Relaxed crystal structures

Mn2GaN (P63/mmc), relaxed in r2SCAN:
{"group": "P6_3/mmc", "cell": {"a": 2.925, "c": 12.942}, "sites": [["Mn", "4f", "1/3", "2/3", 0.0879], ["Ga", "2d", "1/3", "2/3", 0.75], ["N", "2a", 0, 0, 0]]}

V3MnGa2N2 (P63/mmc), relaxed in r2SCAN:
{"group": "P6_3/mmc", "cell": {"a": 5.809, "c": 12.778}, "sites": [["Mn", "4f", "2/3", "1/3", 0.0914], ["V", "12k", 0.1685, 0.337, 0.0838], ["Ga", "2c", "1/3", "2/3", 0.25], ["Ga", "6h", 0.8372, 0.6744, 0.25], ["N", "2a", 0, 0, 0], ["N", "6g", 0.5, 0, 0]]}

MnMo3N2 (Imm2), relaxed in r2SCAN:
{"group": "Imm2", "cell": {"a": 4.207, "b": 4.209, "c": 7.912}, "sites": [["Mn", "2a", 0, 0, 0.258], ["Mo", "2a", 0, 0, 0.7327], ["Mo", "2b", 0, 0.5, 0.5199], ["Mo", "2b", 0, 0.5, 0.9866], ["N", "2a", 0, 0, -0.0017], ["N", "2b", 0, 0.5, 0.2507]]}

MnTa5N3 (Cm), relaxed in r2SCAN:
{"group": "Cm", "cell": {"a": 5.229, "b": 9.209, "c": 4.888, "beta": 90.2}, "sites": [["Mn", "2a", 0.333, 0, 0.25], ["Ta", "4b", 0.8253, 0.1678, 0.2548], ["Ta", "2a", 0.6609, 0, 0.7413], ["Ta", "4b", 0.1689, 0.1645, 0.7744], ["N", "2a", -0.0165, 0, 0.0147], ["N", "4b", -0.0065, 0.3267, 0.5092]]}

MnTa3V8N6 (Cm), relaxed in r2SCAN:
{"group": "Cm", "cell": {"a": 5.01, "b": 8.706, "c": 9.222, "beta": 89.62}, "sites": [["Mn", "2a", 0.3301, 0, 0.1177], ["V", "4b", 0.832, 0.1721, 0.119], ["V", "2a", 0.6701, 0, 0.3596], ["V", "4b", 0.1794, 0.1692, 0.3649], ["Ta", "2a", 0.334, 0, 0.6188], ["Ta", "4b", 0.8332, 0.1672, 0.6179], ["V", "2a", 0.6643, 0, 0.8772], ["V", "4b", 0.1625, 0.1682, 0.8831], ["N", "2a", -0.0115, 0, -0.0004], ["N", "4b", 0.0054, 0.3302, 0.2431], ["N", "2a", 0.0028, 0, 0.4753], ["N", "4b", -0.0029, 0.3326, 0.7634]]}

Ti2MnN (P63/mmc), relaxed in r2SCAN:
{"group": "P6_3/mmc", "cell": {"a": 2.963, "c": 13.79}, "sites": [["Ti", "4f", "1/3", "2/3", 0.0859], ["Mn", "2d", "1/3", "2/3", 0.75], ["N", "2a", 0, 0, 0]]}

MnV5N3H (Cm), relaxed in r2SCAN:
{"group": "Cm", "cell": {"a": 4.904, "b": 8.495, "c": 4.551, "beta": 88.96}, "sites": [["Mn", "2a", 0.333, 0, 0.25], ["V", "4b", 0.8318, 0.1699, 0.2591], ["V", "2a", 0.6642, 0, 0.7542], ["V", "4b", 0.1655, 0.1674, 0.7706], ["N", "2a", -0.0112, 0, 0.0111], ["N", "4b", -0.001, 0.3306, 0.5142], ["H", "2a", -0.025, 0, 0.5127]]}

MnV11N6H2 (Cm), relaxed in r2SCAN:
{"group": "Cm", "cell": {"a": 4.887, "b": 8.482, "c": 9.121, "beta": 89.63}, "sites": [["Mn", "2a", 0.3416, 0, 0.118], ["V", "4b", 0.8372, 0.1692, 0.1248], ["V", "2a", 0.6738, 0, 0.3751], ["V", "4b", 0.179, 0.1678, 0.3804], ["V", "2a", 0.333, 0, 0.6252], ["V", "4b", 0.8322, 0.1675, 0.6226], ["V", "2a", 0.665, 0, 0.8716], ["V", "4b", 0.1617, 0.1676, 0.8774], ["N", "2a", -0.0097, 0, -0.0009], ["N", "4b", 0.0065, 0.3307, 0.2521], ["N", "2a", 0.0037, 0, 0.5007], ["N", "4b", -0.0024, 0.3321, 0.7497], ["H", "2a", -0.0169, 0, 0.2505], ["H", "2a", -0.0015, 0, 0.75]]}

MnV11N6H2 (Cm), relaxed in r2SCAN:
{"group": "Cm", "cell": {"a": 4.884, "b": 8.47, "c": 9.125, "beta": 89.63}, "sites": [["Mn", "2a", 0.3311, 0, 0.1191], ["V", "4b", 0.8313, 0.1697, 0.1221], ["V", "2a", 0.672, 0, 0.3729], ["V", "4b", 0.1737, 0.1676, 0.3762], ["V", "2a", 0.3342, 0, 0.6258], ["V", "4b", 0.8367, 0.1662, 0.626], ["V", "2a", 0.6663, 0, 0.8717], ["V", "4b", 0.1638, 0.1679, 0.8783], ["N", "2a", -0.0054, 0, 0], ["N", "4b", 0.0007, 0.3317, 0.2452], ["N", "2a", 0.0028, 0, 0.4999], ["N", "4b", -0.0014, 0.3327, 0.754], ["H", "4b", 0.009, 0.3325, 0.4994]]}

V11MnCN5H2 (Cm), relaxed in r2SCAN:
{"group": "Cm", "cell": {"a": 4.896, "b": 8.503, "c": 9.116, "beta": 89.89}, "sites": [["Mn", "2a", 0.3395, 0, 0.1193], ["V", "4b", 0.8342, 0.1703, 0.1258], ["V", "2a", 0.6724, 0, 0.375], ["V", "4b", 0.1784, 0.1676, 0.3805], ["V", "2a", 0.3343, 0, 0.6248], ["V", "4b", 0.8332, 0.1674, 0.6222], ["V", "2a", 0.6634, 0, 0.8738], ["V", "4b", 0.1656, 0.1691, 0.8759], ["C", "2a", 0.0025, 0, 0.0017], ["N", "4b", 0.0047, 0.331, 0.2526], ["N", "2a", 0.0042, 0, 0.5007], ["N", "4b", -0.0001, 0.3329, 0.7482], ["H", "2a", -0.0228, 0, 0.2493], ["H", "2a", 0.0007, 0, 0.7522]]}

MnV11N6H2 (P1), relaxed in PBEsol:
{"group": "P1", "cell": {"a": 4.845, "b": 4.847, "c": 9.024, "alpha": 90.04, "beta": 90.11, "gamma": 119.94}, "sites": [["Mn", "1a", 0.3232, -0.0062, 0.1253], ["V", "1a", 0.0032, 0.3339, 0.126], ["V", "1a", 0.665, 0.6647, 0.1249], ["V", "1a", 0.6691, 0.0007, 0.3739], ["V", "1a", 0.3353, 0.3279, 0.3747], ["V", "1a", 0.0015, 0.6653, 0.3761], ["V", "1a", 0.3345, 0.0022, 0.6249], ["V", "1a", 0.0001, 0.332, 0.6246], ["V", "1a", 0.6701, 0.6668, 0.6248], ["V", "1a", 0.6681, -0.0009, 0.8737], ["V", "1a", 0.3339, 0.3354, 0.8779], ["V", "1a", 1.0048, 0.6706, 0.8762], ["N", "1a", 1.0038, 0.0005, 0.0034], ["N", "1a", 0.3315, 0.6671, 0.252], ["N", "1a", 0.6615, 0.3288, 0.2435], ["N", "1a", 0.0006, -0.0005, 0.5001], ["N", "1a", 0.3351, 0.6666, 0.7463], ["N", "1a", 0.6686, 0.335, 0.7539], ["H", "1a", 0.3392, 0.6649, 0.0006], ["H", "1a", 0.6726, 0.3345, 0.4992]]}

MnV11N6H2 (Pm), relaxed in r2SCAN:
{"group": "Pm", "cell": {"a": 4.883, "b": 8.486, "c": 4.553, "beta": 89.58}, "sites": [["Mn", "1a", 0.335, 0, 0.2383], ["V", "1b", 0.8337, 0.5, 0.2496], ["V", "2c", 0.8313, 0.1685, 0.246], ["V", "2c", 0.333, 0.3322, 0.25], ["V", "1a", 0.6679, 0, 0.7432], ["V", "1b", 0.1649, 0.5, 0.7536], ["V", "2c", 0.1673, 0.1686, 0.7583], ["V", "2c", 0.6673, 0.333, 0.7587], ["N", "1a", 0.9954, 0, -0.0014], ["N", "1b", 0.4972, 0.5, 0.0043], ["N", "2c", 0.4994, 0.1688, 0.5019], ["N", "2c", -0.001, 0.3327, 0.5024], ["H", "1a", 0.9744, 0, 0.498], ["H", "1b", 0.5028, 0.5, 0.505]]}

MnV11N6H2 (Pm), relaxed in r2SCAN:
{"group": "Pm", "cell": {"a": 4.884, "b": 8.477, "c": 4.56, "beta": 89.59}, "sites": [["Mn", "1a", 0.3321, 0, 0.2385], ["V", "1b", 0.832, 0.5, 0.252], ["V", "2c", 0.8317, 0.1671, 0.2472], ["V", "2c", 0.3351, 0.3317, 0.2508], ["V", "1a", 0.667, 0, 0.7407], ["V", "1b", 0.1687, 0.5, 0.7494], ["V", "2c", 0.1685, 0.1673, 0.7545], ["V", "2c", 0.6684, 0.3328, 0.756], ["N", "1a", 0.9945, 0, -0.0032], ["N", "1b", 0.499, 0.5, 0.0031], ["N", "2c", 0.5005, 0.1682, 0.5008], ["N", "2c", 0, 0.3323, 0.5006], ["H", "2c", 0.0038, 0.3317, 0.0007]]}

MnV11N6H2 (Imm2), relaxed in r2SCAN:
{"group": "Imm2", "cell": {"a": 3.992, "b": 12.113, "c": 7.891}, "sites": [["Mn", "2a", 0, 0, 0.2636], ["V", "4d", 0, 0.3345, 0.2507], ["V", "2a", 0, 0, 0.753], ["V", "4d", 0, 0.3292, 0.7523], ["V", "2b", 0, 0.5, 0.4936], ["V", "4d", 0, 0.1723, 0.4975], ["V", "2b", 0, 0.5, 0.9925], ["V", "4d", 0, 0.1658, 0.9981], ["N", "2a", 0, 0, 0.0035], ["N", "4d", 0, 0.3334, 0.0018], ["N", "2b", 0, 0.5, 0.2453], ["N", "4d", 0, 0.1633, 0.2494], ["H", "4d", 0, 0.3364, 0.5007]]}
